Relaxed surfaces of Te3Sb4Se3 (R3m)

Miller indices refer to the conventional cell with roughly a = 4.2 Å, c = 59.3 Å. A slab's termination, or an adsorbate's site, needn't be the most stable one. Unless it was free, the lattice is the bulk crystal's, which may come from another functional.

A (0001) slab (4 Sb, 3 Se and 3 Te atoms), relaxed in r2SCAN+rVV10 with the first 4 atoms held:
10
Lattice="4.1583 0 0 -2.0791 3.6012 0 0 0 31.1913" pbc="T T F"
Sb 0 0 12.505
Te 0 2.401 14.244
Se 2.079 1.2 17.194
Sb 0 0 18.67
Te 0 0 7.154
Sb 0 2.401 8.894
Se 2.079 1.2 10.698
Se 0 2.401 20.478
Sb 2.079 1.2 22.291
Te 0 0 24.038

A (11-20) slab (24 Sb, 18 Se and 18 Te atoms), relaxed in r2SCAN+rVV10 with the first 20 atoms held:
60
Lattice="7.2023 0 0 2.4008 20.0566 0 0 0 24.6757" pbc="T T F"
Te 7.202 0.083 11.298
Sb 2.401 1.834 11.298
Se 4.802 3.626 11.298
Sb 7.202 5.448 11.298
Te 2.401 7.188 11.298
Se 4.802 10.137 11.298
Sb 7.202 11.614 11.298
Se 2.401 13.421 11.298
Sb 4.802 15.241 11.298
Te 7.202 16.995 11.298
Te 3.601 0.083 13.377
Sb 6.002 1.834 13.377
Se 1.2 3.626 13.377
Sb 3.601 5.448 13.377
Te 6.002 7.188 13.377
Se 8.403 10.137 13.377
Sb 3.601 11.614 13.377
Se 6.002 13.421 13.377
Sb 8.403 15.241 13.377
Te 3.601 16.995 13.377
Te 6.957 0.174 6.973
Te 2.59 7.008 6.955
Te 7.357 16.801 6.976
Sb 2.081 1.744 7.064
Sb 7.464 5.449 7.064
Sb 5.025 15.236 7.105
Se 4.769 3.601 7.156
Se 4.649 10.129 7.231
Sb 6.834 11.458 7.238
Se 2.345 13.382 7.192
Se 1.171 3.596 8.784
Se 5.912 13.42 8.882
Te 3.406 0.14 9.034
Sb 5.778 1.881 8.952
Sb 3.775 5.345 8.962
Te 6.146 7.068 9.031
Sb 3.343 11.692 8.991
Sb 8.548 15.162 8.988
Te 3.712 16.897 9.043
Se 8.199 10.135 9.097
Te 7.008 0.14 15.642
Te 2.545 7.068 15.645
Se 4.597 10.135 15.579
Te 7.313 16.897 15.633
Sb 2.177 1.881 15.723
Sb 7.376 5.345 15.714
Sb 6.944 11.692 15.685
Sb 4.947 15.162 15.688
Se 2.311 13.42 15.793
Se 4.772 3.596 15.891
Se 8.25 10.129 17.444
Sb 3.233 11.458 17.438
Se 1.168 3.601 17.52
Se 5.946 13.382 17.484
Sb 5.683 1.744 17.612
Sb 3.863 5.449 17.612
Sb 8.626 15.236 17.57
Te 3.356 0.174 17.703
Te 6.191 7.008 17.721
Te 3.755 16.801 17.699

A (0001) slab (4 Sb, 3 Se and 3 Te atoms), relaxed in r2SCAN+rVV10 with the first 4 atoms held:
10
Lattice="4.1583 0 0 -2.0791 3.6012 0 0 0 31.3873" pbc="T T F"
Sb 0 0 12.244
Te 0 2.401 13.998
Te 2.079 1.2 17.143
Sb 0 0 18.894
Se 0 0 7.158
Sb 0 2.401 8.62
Se 2.079 1.2 10.446
Se 0 2.401 20.696
Sb 2.079 1.2 22.502
Te 0 0 24.242

A (10-17) slab (16 Sb, 12 Se and 12 Te atoms), relaxed in r2SCAN+rVV10 with the first 15 atoms held:
40
Lattice="4.1583 0 0 -2.0791 21.7457 0 0 0 27.5983" pbc="T T F"
Se 0 11.45 11.407
Sb 2.079 13.593 11.811
Te 2.079 19.039 12.132
Te 0 15.675 12.24
Sb 0 21.118 12.563
Se 0 1.489 12.977
Sb 2.079 3.633 13.38
Te 0 5.702 13.815
Se 2.079 8.886 13.783
Sb 0 10.712 14.319
Se 2.079 12.842 14.728
Sb 0 14.985 15.132
Te 0 20.431 15.453
Te 2.079 17.066 15.562
Sb 0 0.764 15.884
Se 2.079 5.915 7.52
Sb 0 7.56 7.854
Se 2.079 9.964 8.224
Sb 0 11.892 8.734
Te 0 17.444 8.851
Te 2.079 14.12 9.03
Sb 2.079 19.357 9.274
Se 2.079 0.005 9.787
Sb 0 1.906 10.291
Se 0 7.395 10.535
Te 2.079 4.146 10.646
Sb 2.079 9.237 10.919
Se 2.079 2.934 16.587
Sb 0 5.164 16.903
Se 0 10.311 16.87
Te 2.079 7.248 17.154
Sb 2.079 12.303 17.404
Se 0 14.168 17.886
Sb 2.079 16.695 18.423
Te 0 0.272 18.691
Te 0 18.577 18.903
Sb 2.079 2.488 19.174
Se 0 4.475 19.593
Sb 2.079 7.01 20.018
Te 0 8.907 20.443

A (1 0 -1 10) slab (16 Sb, 12 Se and 12 Te atoms), relaxed in r2SCAN+rVV10 with the first 20 atoms held:
40
Lattice="4.1583 0 0 0 23.3744 0 0 0 24.1483" pbc="T T F"
Se 2.079 4.383 10.23
Te 0 16.048 10.243
Sb 2.079 18.167 10.374
Sb 0 6.267 10.502
Se 0 20.321 10.484
Se 2.079 8.433 10.604
Sb 2.079 22.501 10.578
Te 0 1.236 10.715
Sb 0 10.612 10.699
Te 2.079 12.733 10.828
Se 0 6.232 13.32
Te 2.079 17.898 13.333
Sb 0 20.017 13.464
Sb 2.079 8.116 13.592
Se 2.079 22.171 13.574
Sb 0 0.976 13.668
Se 0 10.283 13.694
Te 2.079 3.085 13.805
Sb 2.079 12.461 13.789
Te 0 14.582 13.918
Te 2.079 14.006 7.221
Se 0 2.515 7.437
Sb 0 15.962 7.371
Se 2.079 18.417 7.546
Sb 2.079 4.202 7.557
Se 0 6.592 7.675
Sb 0 20.381 7.75
Te 2.079 22.627 7.752
Sb 2.079 8.522 7.879
Te 0 10.776 7.88
Se 2.079 8.094 16.18
Te 0 19.853 16.286
Sb 2.079 22.125 16.31
Sb 0 10.134 16.408
Se 0 0.668 16.516
Se 2.079 12.051 16.625
Sb 2.079 3.145 16.693
Sb 0 14.635 16.802
Te 0 5.075 16.886
Te 2.079 16.567 16.997
